Relaxed structures from a DFT study of interstitial H at the coincidence interface of tetragonal MoSi2(110) with TiN(001)

They can include metastable forms and reference structures, such as a clean host or a free molecule. Learned potentials proposed many of the starting structures, and made any amorphous part.

A periodic cell (HMo36N48Si72Ti48), relaxed in r2SCAN with the first 42 atoms held:
205
Lattice="9.0347 0 0 -2.2909 11.755 0 0 0 22.8702" pbc="T T T"
N 0.234 2.967 19.016
N 0.354 5.9 19.038
N 3.402 5.889 19.049
N 6.381 5.885 19.012
N 0.542 8.801 19.038
N 3.549 8.817 19.012
N 6.528 8.812 19.049
N 0.661 11.735 19.016
Ti 1.741 4.432 19.087
Ti 7.868 4.49 19.138
Ti 1.939 7.335 19.089
Ti -1.043 7.367 19.089
Ti 2.062 10.212 19.138
Ti -0.845 10.27 19.087
N 3.169 2.986 19.243
N 6.285 2.974 19.232
Ti 4.832 4.366 19.161
Ti 5.098 10.336 19.161
N -2.274 11.716 19.243
N 3.646 11.728 19.232
Ti 4.453 1.367 19.298
Ti 7.768 1.58 19.298
Ti 4.965 7.351 19.362
Ti 1.593 1.473 19.489
Mo 2.753 3.388 21.63
Mo -1.858 11.313 21.63
Si 2.808 0.728 21.701
Si 0.378 2.219 21.701
Mo 7.155 3.436 21.716
Si 0.463 4.779 21.66
Si 2.681 6.054 21.713
Si 7.207 6.079 21.724
Si 2.723 8.623 21.724
Si 7.25 8.648 21.713
Si 0.433 9.923 21.66
Mo 2.775 11.266 21.716
Si 7.232 0.849 21.844
Si 4.989 2.098 21.844
Si 4.942 4.861 21.774
Si 4.988 9.841 21.774
Mo 0.448 7.351 21.876
Mo 4.965 7.351 21.97
Si 6.102 0.146 1.122
Si 1.579 0.165 1.063
Mo 3.837 1.463 1.095
Mo 8.379 1.491 1.095
Si 1.603 2.788 1.064
Si 6.114 2.807 1.122
Si -0.695 4.1 1.075
Si 3.812 4.077 1.073
Mo 1.574 5.365 1.13
Si -0.678 6.703 1.12
Si 1.567 8.004 1.121
Mo -0.684 9.342 1.129
Si 1.585 10.607 1.074
Si 6.112 10.631 1.072
Mo 6.098 5.366 1.16
Si 3.817 6.704 1.167
Si 6.108 8.003 1.167
Mo 3.826 9.341 1.159
Si 2.726 0.828 3.37
Si 7.253 0.838 3.372
Si 0.451 2.132 3.371
Si 4.959 2.122 3.372
Mo 2.711 3.429 3.37
Mo 7.236 3.428 3.377
Si 0.459 4.748 3.373
Si 4.972 4.751 3.376
Si 2.685 6.039 3.39
Si 7.21 6.046 3.389
Mo 0.442 7.356 3.395
Mo 4.96 7.356 3.406
Si 2.709 8.666 3.387
Si 7.234 8.674 3.39
Si 0.425 9.965 3.372
Si 4.948 9.963 3.374
Mo -1.826 11.285 3.368
Mo 2.684 11.286 3.376
Si 1.582 0.174 5.623
Si 6.098 0.168 5.619
Mo 3.838 1.485 5.635
Mo 8.369 1.48 5.636
Si 1.591 2.792 5.63
Si 6.108 2.797 5.623
Si -0.689 4.092 5.629
Si 3.819 4.084 5.631
Mo 6.094 5.394 5.644
Mo 3.819 9.325 5.638
Si 1.569 10.627 5.627
Si 6.097 10.635 5.627
Mo 1.573 5.394 5.657
Si -0.677 6.714 5.654
Si 3.838 6.712 5.661
Si 1.552 8.003 5.651
Si 6.075 8.006 5.66
Mo -0.695 9.325 5.656
Si 2.734 0.829 7.918
Si 7.255 0.851 7.879
Si 0.436 2.143 7.921
Si 4.948 2.121 7.882
Mo 2.7 3.417 7.916
Mo 7.236 3.418 7.875
Si 0.459 4.756 7.925
Si 4.956 4.77 7.879
Si 7.211 6.06 7.921
Mo 0.433 7.363 7.924
Mo 4.951 7.364 7.903
Si 2.688 8.663 7.898
Si 0.413 9.968 7.922
Si 4.95 9.955 7.862
Mo -1.818 11.309 7.908
Mo 2.676 11.305 7.871
Si 2.677 6.045 7.971
Si 7.229 8.677 7.971
Si 6.136 0.122 10.019
Si 6.061 2.859 10.018
Mo 6.078 5.391 10.027
Mo 3.817 9.341 10.003
Si 6.071 10.635 10.045
Si 3.839 4.091 10.106
Si -0.756 4.153 10.115
Si 1.62 10.581 10.104
Si 1.536 0.251 10.167
Mo 3.913 1.452 10.206
Mo 8.289 1.52 10.221
Si 1.637 2.728 10.164
Mo 1.549 5.33 10.193
Si -0.676 6.726 10.243
Si 3.805 6.787 10.216
Si 1.54 8.002 10.227
Si 6.094 7.965 10.235
Mo -0.693 9.405 10.207
H 4.814 10.068 11.856
Ti 0.292 3.021 12.448
Ti 0.603 11.681 12.438
Ti 0.104 0.045 12.59
N 4.517 1.419 12.588
N 7.724 1.543 12.587
Ti 3.142 2.925 12.644
Ti 6.388 3.084 12.623
Ti 3.474 11.654 12.616
N 1.797 4.499 12.711
Ti 3.427 5.827 12.666
Ti 6.418 5.964 12.717
Ti 3.459 8.662 12.708
N -0.891 10.19 12.702
N 1.603 1.484 12.829
N 4.806 4.37 12.83
N 7.867 4.449 12.813
Ti 0.356 5.905 12.846
N -1.065 7.337 12.85
N 1.977 7.339 12.85
Ti 0.548 8.8 12.846
Ti 6.61 8.796 12.793
N 2.06 10.233 12.816
N 5.195 10.375 12.837
N 4.968 7.351 12.891
N -0.001 0.011 14.823
N 2.994 0.006 14.837
N 6.014 0.026 14.826
Ti 1.594 1.478 14.815
Ti 4.601 1.473 14.83
Ti 7.624 1.464 14.778
N 0.195 2.938 14.834
N 3.198 2.937 14.83
N 6.212 2.92 14.833
N 3.547 8.831 14.849
Ti 1.797 4.399 14.89
Ti 4.815 4.39 14.858
Ti 7.793 4.374 14.869
N 0.372 5.876 14.873
N 3.384 5.859 14.851
N 6.385 5.864 14.85
Ti -1.073 7.333 14.925
Ti 1.979 7.347 14.923
Ti 4.963 7.348 14.868
N 0.531 8.817 14.873
N 6.554 8.833 14.864
Ti -0.887 10.314 14.902
Ti 2.148 10.32 14.865
Ti 5.106 10.307 14.885
Ti -0.003 0.026 17.011
Ti 3.008 0.044 17.014
Ti 6.01 0.031 17.027
N 1.594 1.473 17.006
N 4.604 1.477 17.049
N 7.621 1.468 17.041
Ti 0.174 2.897 17.016
Ti 3.196 2.922 17.003
Ti 6.216 2.916 17.03
N 1.79 4.404 17.005
N 4.795 4.387 17.045
N 7.809 4.398 17.024
Ti 0.366 5.872 16.96
Ti 3.421 5.891 17.024
Ti 6.365 5.883 17.011
N 1.962 7.342 17.019
N 4.965 7.349 17.023
N -1.061 7.356 17.023
Ti 0.534 8.831 16.964
Ti 3.565 8.811 17.009
Ti 6.518 8.809 17.005
N -0.891 10.298 17.006
N 2.125 10.302 17.022
N 5.135 10.31 17.039

A slab (HMo36N48Si72Ti48), relaxed in r2SCAN with the first 42 atoms held:
205
Lattice="9.0347 0 0 -2.2909 11.755 0 0 0 33.37" pbc="T T F"
N 0.235 2.967 12.846
N 6.382 5.885 12.843
N 3.549 8.816 12.843
N 0.661 11.734 12.846
Ti 1.741 4.432 12.917
N 0.354 5.9 12.868
N 3.402 5.889 12.88
Ti 1.939 7.334 12.92
Ti -1.043 7.367 12.92
N 0.542 8.801 12.868
N 6.528 8.812 12.88
Ti -0.845 10.269 12.917
Ti 4.832 4.366 12.992
Ti 7.868 4.489 12.969
Ti 2.062 10.212 12.969
Ti 5.098 10.335 12.992
Ti 4.453 1.366 13.128
Ti 7.769 1.58 13.128
N 3.169 2.985 13.073
N 6.285 2.974 13.062
N -2.274 11.716 13.073
N 3.646 11.727 13.062
Ti 4.965 7.35 13.192
Ti 1.593 1.473 13.319
Si 2.808 0.728 15.532
Si 0.379 2.218 15.532
Mo 2.753 3.388 15.46
Mo 7.155 3.435 15.546
Si 0.463 4.778 15.491
Si 2.681 6.053 15.543
Si 7.25 8.648 15.543
Si 0.433 9.923 15.491
Mo -1.858 11.313 15.46
Mo 2.775 11.266 15.546
Si 4.943 4.86 15.604
Si 7.207 6.079 15.554
Si 2.724 8.622 15.554
Si 4.988 9.841 15.604
Si 7.232 0.849 15.675
Si 4.99 2.097 15.675
Mo 0.448 7.35 15.706
Mo 4.965 7.35 15.801
N 1.593 1.473 6.526
N 1.776 4.408 6.538
N 4.787 4.405 6.546
N 7.796 4.406 6.53
N -1.058 7.35 6.527
N 1.954 7.352 6.527
N 4.965 7.35 6.495
N -0.88 10.293 6.538
N 2.135 10.295 6.53
N 5.144 10.296 6.546
N 4.609 1.474 6.563
N 7.612 1.472 6.563
Ti 3.01 0.012 6.715
Ti 6.024 0.009 6.737
Ti 9.031 0.007 6.733
Ti 0.177 2.934 6.715
Ti 3.191 2.939 6.733
Ti 6.198 2.937 6.737
Ti 0.357 5.873 6.689
Ti 3.376 5.879 6.695
Ti 6.377 5.875 6.691
Ti 0.539 8.829 6.689
Ti 3.553 8.826 6.691
Ti 6.555 8.822 6.695
N -0.001 0.009 8.731
N 3.007 0.005 8.704
N 6.019 0.007 8.74
Ti 1.594 1.473 8.709
N 0.179 2.941 8.704
N 3.189 2.937 8.731
N 6.203 2.939 8.74
Ti 1.784 4.413 8.734
Ti 4.787 4.408 8.746
Ti 7.793 4.406 8.714
N 0.358 5.878 8.665
N 3.377 5.88 8.685
N 6.379 5.879 8.68
Ti 1.952 7.344 8.713
Ti -1.057 7.357 8.714
Ti 4.966 7.351 8.668
N 0.539 8.823 8.665
N 3.552 8.822 8.68
N 6.554 8.822 8.685
Ti -0.888 10.287 8.734
Ti 2.138 10.296 8.714
Ti 5.143 10.292 8.745
Ti 4.612 1.475 8.763
Ti 7.609 1.471 8.763
Ti 0.01 0.03 10.844
Ti 3.003 0.033 10.815
Ti 0.184 2.913 10.815
Ti 3.177 2.916 10.844
Ti 0.354 5.874 10.782
Ti 3.424 5.91 10.82
Ti 6.372 5.891 10.813
N 1.954 7.344 10.836
N -1.058 7.357 10.836
N 4.965 7.351 10.835
Ti 0.542 8.827 10.782
Ti 3.558 8.81 10.813
Ti 6.507 8.792 10.821
Ti 5.998 0.01 10.877
N 1.593 1.473 10.877
N 4.605 1.479 10.937
N 7.617 1.467 10.937
Ti 6.224 2.936 10.877
N 1.788 4.415 10.852
N 4.79 4.394 10.89
N 7.801 4.41 10.863
N -0.892 10.287 10.852
N 2.129 10.292 10.863
N 5.141 10.307 10.89
Si 6.106 0.144 17.829
Si 1.582 0.163 17.77
Mo 3.841 1.458 17.796
Mo 8.381 1.487 17.797
Si 1.605 2.782 17.771
Si 6.115 2.802 17.829
Si -0.692 4.096 17.779
Si 3.816 4.073 17.78
Mo 1.577 5.361 17.828
Si -0.675 6.699 17.825
Si 1.571 8.002 17.824
Mo -0.682 9.341 17.827
Si 1.587 10.605 17.779
Si 6.114 10.628 17.779
Mo 6.102 5.362 17.86
Si 3.818 6.699 17.87
Si 6.112 8.001 17.87
Mo 3.829 9.338 17.86
Si 2.73 0.821 20.084
Si 7.255 0.829 20.085
Si 0.456 2.125 20.084
Si 4.966 2.116 20.085
Mo 2.719 3.418 20.07
Mo 7.239 3.423 20.079
Si 0.463 4.74 20.08
Si 4.976 4.741 20.083
Si 2.691 6.032 20.095
Si 7.217 6.039 20.095
Mo 0.446 7.353 20.089
Mo 4.965 7.35 20.102
Si 2.713 8.661 20.095
Si 7.239 8.668 20.094
Si 0.434 9.961 20.078
Si 4.954 9.959 20.083
Mo -1.821 11.28 20.072
Mo 2.691 11.278 20.08
Si 1.589 0.163 22.345
Si 6.107 0.163 22.346
Mo 3.85 1.474 22.342
Mo 8.371 1.473 22.341
Si 1.597 2.786 22.347
Si 6.113 2.783 22.346
Si -0.683 4.079 22.348
Si 3.831 4.08 22.347
Mo 1.581 5.388 22.335
Mo 6.098 5.388 22.346
Mo -0.684 9.311 22.345
Mo 3.832 9.312 22.345
Si 1.577 10.62 22.347
Si 6.096 10.622 22.346
Si -0.669 6.699 22.354
Si 3.845 6.7 22.354
Si 1.568 7.996 22.354
Si 6.087 8 22.355
Si 2.74 0.829 24.627
Si 7.259 0.829 24.631
Si 0.445 2.117 24.633
Si 4.963 2.118 24.629
Mo 2.711 3.438 24.596
Mo 7.229 3.43 24.584
Si 0.459 4.741 24.63
Si 4.987 4.747 24.636
Si 2.704 6.04 24.63
Si 7.211 6.033 24.636
Mo 0.452 7.344 24.598
Mo 4.97 7.352 24.587
Si 2.721 8.666 24.635
Si 7.238 8.665 24.631
Si 0.426 9.954 24.63
Si 4.942 9.954 24.632
Mo -1.82 11.269 24.587
Mo 2.696 11.269 24.587
Mo 3.849 1.475 26.776
Mo 8.369 1.471 26.785
Mo 1.581 5.39 26.831
Mo 6.099 5.39 26.789
Mo -0.684 9.308 26.778
Mo 3.831 9.312 26.786
Si 1.566 0.162 26.861
Si 6.084 0.158 26.86
Si 1.627 2.791 26.877
Si 6.14 2.796 26.869
Si -0.699 4.074 26.864
Si 3.81 4.064 26.879
Si -0.647 6.716 26.878
Si 3.862 6.706 26.863
Si 1.539 7.99 26.879
Si 6.059 7.987 26.871
Si 1.6 10.621 26.862
Si 6.117 10.625 26.861
H 1.578 5.37 28.581

A slab (HMo36N48Si72Ti48), relaxed in r2SCAN with the first 42 atoms held:
205
Lattice="9.0347 0 0 -2.2909 11.755 0 0 0 33.37" pbc="T T F"
N 0.235 2.967 12.846
N 6.382 5.885 12.843
N 3.549 8.816 12.843
N 0.661 11.734 12.846
Ti 1.741 4.432 12.917
N 0.354 5.9 12.868
N 3.402 5.889 12.88
Ti 1.939 7.334 12.92
Ti -1.043 7.367 12.92
N 0.542 8.801 12.868
N 6.528 8.812 12.88
Ti -0.845 10.269 12.917
Ti 4.832 4.366 12.992
Ti 7.868 4.489 12.969
Ti 2.062 10.212 12.969
Ti 5.098 10.335 12.992
Ti 4.453 1.366 13.128
Ti 7.769 1.58 13.128
N 3.169 2.985 13.073
N 6.285 2.974 13.062
N -2.274 11.716 13.073
N 3.646 11.727 13.062
Ti 4.965 7.35 13.192
Ti 1.593 1.473 13.319
Si 2.808 0.728 15.532
Si 0.379 2.218 15.532
Mo 2.753 3.388 15.46
Mo 7.155 3.435 15.546
Si 0.463 4.778 15.491
Si 2.681 6.053 15.543
Si 7.25 8.648 15.543
Si 0.433 9.923 15.491
Mo -1.858 11.313 15.46
Mo 2.775 11.266 15.546
Si 4.943 4.86 15.604
Si 7.207 6.079 15.554
Si 2.724 8.622 15.554
Si 4.988 9.841 15.604
Si 7.232 0.849 15.675
Si 4.99 2.097 15.675
Mo 0.448 7.35 15.706
Mo 4.965 7.35 15.801
N 1.593 1.473 6.526
N 1.776 4.408 6.538
N 4.787 4.405 6.546
N 7.796 4.406 6.53
N -1.058 7.349 6.527
N 1.954 7.352 6.527
N 4.965 7.351 6.494
N -0.88 10.293 6.538
N 2.135 10.295 6.53
N 5.143 10.296 6.546
N 4.609 1.474 6.563
N 7.612 1.472 6.563
Ti 3.01 0.012 6.715
Ti 6.024 0.009 6.737
Ti 9.03 0.007 6.733
Ti 0.177 2.934 6.715
Ti 3.191 2.939 6.733
Ti 6.197 2.937 6.737
Ti 0.357 5.873 6.689
Ti 3.376 5.879 6.695
Ti 6.377 5.875 6.691
Ti 0.539 8.828 6.689
Ti 3.553 8.826 6.691
Ti 6.555 8.822 6.695
N -0.002 0.009 8.731
N 3.007 0.005 8.704
N 6.019 0.007 8.74
Ti 1.593 1.473 8.709
N 0.179 2.941 8.704
N 3.188 2.937 8.731
N 6.202 2.939 8.74
Ti 1.784 4.413 8.734
Ti 4.787 4.408 8.745
Ti 7.793 4.405 8.713
N 0.357 5.878 8.665
N 3.376 5.879 8.685
N 6.379 5.879 8.68
Ti 1.952 7.344 8.714
Ti -1.057 7.357 8.714
Ti 4.965 7.35 8.668
N 0.538 8.823 8.665
N 3.551 8.822 8.68
N 6.554 8.822 8.685
Ti -0.888 10.288 8.734
Ti 2.138 10.296 8.713
Ti 5.143 10.293 8.745
Ti 4.612 1.475 8.763
Ti 7.61 1.471 8.762
Ti 0.01 0.03 10.844
Ti 3.003 0.033 10.815
Ti 0.184 2.913 10.815
Ti 3.177 2.916 10.844
Ti 0.354 5.874 10.782
Ti 3.424 5.909 10.82
Ti 6.372 5.891 10.813
N 1.954 7.344 10.835
N -1.058 7.357 10.836
N 4.965 7.35 10.835
Ti 0.542 8.827 10.782
Ti 3.558 8.81 10.813
Ti 6.507 8.791 10.821
Ti 5.998 0.01 10.877
N 1.593 1.473 10.878
N 4.605 1.479 10.937
N 7.617 1.467 10.937
Ti 6.224 2.936 10.877
N 1.788 4.415 10.852
N 4.79 4.394 10.89
N 7.801 4.409 10.863
N -0.892 10.287 10.852
N 2.129 10.291 10.863
N 5.14 10.307 10.889
Si 6.106 0.144 17.829
Si 1.582 0.164 17.77
Mo 3.84 1.459 17.797
Mo 8.382 1.486 17.796
Si 1.605 2.782 17.77
Si 6.116 2.802 17.83
Si -0.692 4.096 17.781
Si 3.816 4.073 17.779
Mo 1.577 5.361 17.829
Si -0.676 6.699 17.824
Si 1.571 8.002 17.824
Mo -0.681 9.34 17.828
Si 1.587 10.605 17.78
Si 6.114 10.627 17.779
Mo 6.102 5.362 17.86
Si 3.819 6.7 17.872
Si 6.112 8.001 17.871
Mo 3.828 9.339 17.859
Si 2.73 0.821 20.084
Si 7.255 0.83 20.085
Si 0.456 2.125 20.084
Si 4.967 2.116 20.085
Mo 2.717 3.421 20.071
Mo 7.241 3.419 20.079
Si 0.462 4.739 20.079
Si 4.977 4.742 20.084
Si 2.692 6.032 20.095
Si 7.216 6.038 20.096
Mo 0.448 7.35 20.09
Mo 4.963 7.353 20.101
Si 2.714 8.661 20.095
Si 7.238 8.668 20.095
Si 0.434 9.961 20.079
Si 4.954 9.959 20.083
Mo -1.821 11.279 20.072
Mo 2.691 11.279 20.08
Si 1.589 0.163 22.346
Si 6.107 0.163 22.346
Mo 3.851 1.473 22.341
Mo 8.37 1.473 22.342
Si 1.596 2.783 22.346
Si 6.114 2.787 22.348
Si -0.685 4.081 22.349
Si 3.834 4.078 22.346
Mo 1.58 5.389 22.345
Mo 6.098 5.388 22.336
Mo -0.685 9.312 22.344
Mo 3.832 9.312 22.346
Si 1.577 10.62 22.348
Si 6.096 10.622 22.346
Si -0.671 6.701 22.352
Si 3.848 6.699 22.357
Si 1.568 7.999 22.353
Si 6.086 7.996 22.356
Si 2.741 0.829 24.631
Si 7.257 0.829 24.628
Si 0.445 2.118 24.629
Si 4.962 2.117 24.633
Mo 2.711 3.43 24.584
Mo 7.229 3.438 24.597
Si 0.47 4.747 24.637
Si 4.977 4.741 24.629
Si 2.693 6.034 24.637
Si 7.221 6.04 24.629
Mo 4.969 7.344 24.599
Mo 0.452 7.352 24.587
Si 2.72 8.665 24.631
Si 7.238 8.666 24.636
Si 0.424 9.954 24.634
Si 4.943 9.954 24.629
Mo -1.821 11.269 24.587
Mo 2.696 11.269 24.588
Mo 3.852 1.472 26.785
Mo 8.367 1.474 26.777
Mo 1.582 5.39 26.791
Mo 6.099 5.391 26.83
Mo -0.687 9.311 26.788
Mo 3.833 9.309 26.778
Si 1.566 0.158 26.86
Si 6.083 0.162 26.862
Si 1.623 2.796 26.869
Si 6.144 2.791 26.878
Si -0.708 4.065 26.878
Si 3.819 4.075 26.863
Si -0.655 6.706 26.864
Si 3.871 6.717 26.879
Si 1.541 7.986 26.871
Si 6.055 7.99 26.88
Si 1.599 10.626 26.861
Si 6.117 10.622 26.862
H 6.101 5.393 28.58

A slab (HMo36N48Si72Ti48), relaxed in r2SCAN with the first 42 atoms held:
205
Lattice="9.0347 0 0 -2.2909 11.755 0 0 0 33.37" pbc="T T F"
N 0.235 2.967 12.846
N 6.382 5.885 12.843
N 3.549 8.816 12.843
N 0.661 11.734 12.846
Ti 1.741 4.432 12.917
N 0.354 5.9 12.868
N 3.402 5.889 12.88
Ti 1.939 7.334 12.92
Ti -1.043 7.367 12.92
N 0.542 8.801 12.868
N 6.528 8.812 12.88
Ti -0.845 10.269 12.917
Ti 4.832 4.366 12.992
Ti 7.868 4.489 12.969
Ti 2.062 10.212 12.969
Ti 5.098 10.335 12.992
Ti 4.453 1.366 13.128
Ti 7.769 1.58 13.128
N 3.169 2.985 13.073
N 6.285 2.974 13.062
N -2.274 11.716 13.073
N 3.646 11.727 13.062
Ti 4.965 7.35 13.192
Ti 1.593 1.473 13.319
Si 2.808 0.728 15.532
Si 0.379 2.218 15.532
Mo 2.753 3.388 15.46
Mo 7.155 3.435 15.546
Si 0.463 4.778 15.491
Si 2.681 6.053 15.543
Si 7.25 8.648 15.543
Si 0.433 9.923 15.491
Mo -1.858 11.313 15.46
Mo 2.775 11.266 15.546
Si 4.943 4.86 15.604
Si 7.207 6.079 15.554
Si 2.724 8.622 15.554
Si 4.988 9.841 15.604
Si 7.232 0.849 15.675
Si 4.99 2.097 15.675
Mo 0.448 7.35 15.706
Mo 4.965 7.35 15.801
H 6.373 5.853 4.692
Ti 6.382 5.875 6.447
N 1.595 1.471 6.528
N 1.777 4.406 6.541
N -1.052 7.355 6.547
N 1.955 7.354 6.531
N 4.956 7.361 6.524
N -0.881 10.291 6.542
N 2.133 10.296 6.533
N 4.611 1.476 6.566
N 7.614 1.472 6.566
N 4.781 4.398 6.57
N 7.807 4.397 6.561
N 5.143 10.296 6.55
Ti 3.011 0.012 6.717
Ti 6.026 0.009 6.736
Ti 9.031 0.006 6.732
Ti 0.181 2.931 6.718
Ti 3.189 2.937 6.733
Ti 6.2 2.94 6.726
Ti 0.355 5.871 6.68
Ti 3.38 5.879 6.686
Ti 0.541 8.829 6.69
Ti 3.548 8.828 6.695
Ti 6.553 8.819 6.686
N 3.008 0.004 8.705
N 6.023 0.011 8.739
N 9.031 0.005 8.73
Ti 1.593 1.466 8.708
N 0.176 2.945 8.703
N 3.195 2.943 8.729
N 6.203 2.94 8.733
Ti 1.781 4.409 8.732
Ti 4.822 4.44 8.735
Ti 7.777 4.425 8.706
N 0.359 5.879 8.659
N 3.377 5.879 8.679
N 6.38 5.878 8.686
Ti -1.091 7.324 8.706
Ti 1.956 7.348 8.71
Ti 4.984 7.331 8.663
N 0.533 8.816 8.663
N 3.555 8.817 8.678
N 6.555 8.821 8.679
Ti -0.886 10.286 8.734
Ti 2.141 10.304 8.714
Ti 5.137 10.286 8.745
Ti 4.61 1.476 8.762
Ti 7.615 1.476 8.762
Ti 0.011 0.03 10.842
Ti 3.002 0.033 10.812
Ti 0.188 2.912 10.814
Ti 3.176 2.915 10.842
Ti 0.352 5.873 10.778
Ti 3.424 5.909 10.816
Ti 6.372 5.893 10.835
N 1.953 7.343 10.835
N -1.059 7.357 10.835
N 4.965 7.351 10.836
Ti 0.543 8.829 10.781
Ti 3.556 8.81 10.813
Ti 6.505 8.79 10.82
Ti 5.998 0.01 10.875
N 1.594 1.474 10.88
N 4.606 1.481 10.936
N 7.617 1.468 10.935
Ti 6.226 2.939 10.875
N 1.788 4.415 10.85
N 4.792 4.395 10.889
N 7.801 4.409 10.864
N -0.893 10.285 10.851
N 2.129 10.29 10.864
N 5.141 10.307 10.889
Si 6.106 0.144 17.829
Si 1.582 0.164 17.77
Mo 3.84 1.46 17.797
Mo 8.382 1.487 17.798
Si 1.605 2.783 17.77
Si 6.115 2.802 17.829
Si -0.691 4.096 17.779
Si 3.816 4.074 17.779
Mo 1.577 5.362 17.829
Si -0.676 6.699 17.824
Si 1.571 8.002 17.824
Mo -0.681 9.34 17.829
Si 1.587 10.605 17.779
Si 6.115 10.628 17.779
Mo 6.102 5.363 17.86
Si 3.818 6.7 17.871
Si 6.112 8.002 17.87
Mo 3.829 9.339 17.86
Si 2.731 0.822 20.084
Si 7.256 0.83 20.085
Si 0.457 2.126 20.084
Si 4.968 2.117 20.085
Mo 2.718 3.422 20.071
Mo 7.24 3.423 20.08
Si 0.462 4.74 20.078
Si 4.977 4.742 20.083
Si 2.693 6.033 20.094
Si 7.218 6.04 20.095
Mo 0.449 7.351 20.09
Mo 4.966 7.351 20.102
Si 2.714 8.662 20.095
Si 7.239 8.669 20.094
Si 0.435 9.963 20.078
Si 4.955 9.961 20.083
Mo -1.82 11.28 20.071
Mo 2.692 11.279 20.08
Si 1.591 0.165 22.346
Si 6.109 0.164 22.346
Mo 3.852 1.475 22.34
Mo 8.372 1.474 22.34
Si 1.599 2.784 22.346
Si 6.116 2.784 22.346
Si -0.68 4.081 22.348
Si 3.836 4.08 22.346
Mo 1.582 5.39 22.343
Mo 6.1 5.39 22.344
Mo -0.683 9.313 22.343
Mo 3.834 9.314 22.344
Si 1.579 10.622 22.348
Si 6.097 10.624 22.346
Si -0.67 6.702 22.353
Si 3.846 6.702 22.355
Si 1.569 8.001 22.353
Si 6.088 8.002 22.355
Si 2.743 0.831 24.63
Si 7.261 0.831 24.63
Si 0.448 2.118 24.63
Si 4.965 2.118 24.63
Mo 2.718 3.433 24.588
Mo 7.236 3.433 24.588
Si 0.473 4.748 24.633
Si 4.99 4.748 24.632
Si 2.694 6.036 24.633
Si 7.212 6.036 24.632
Mo 0.45 7.352 24.591
Mo 4.967 7.352 24.591
Si 2.722 8.668 24.632
Si 7.24 8.668 24.633
Si 0.427 9.956 24.633
Si 4.945 9.956 24.632
Mo -1.819 11.271 24.588
Mo 2.698 11.271 24.588
Mo 3.854 1.475 26.781
Mo 8.372 1.474 26.781
Mo 1.584 5.393 26.784
Mo 6.102 5.392 26.783
Mo -0.684 9.312 26.784
Mo 3.833 9.312 26.783
Si 1.568 0.158 26.866
Si 6.085 0.158 26.866
Si 1.623 2.791 26.866
Si 6.14 2.791 26.866
Si -0.703 4.075 26.867
Si 3.815 4.075 26.867
Si -0.647 6.71 26.867
Si 3.871 6.71 26.868
Si 1.546 7.995 26.868
Si 6.064 7.995 26.868
Si 1.602 10.629 26.867
Si 6.12 10.629 26.867
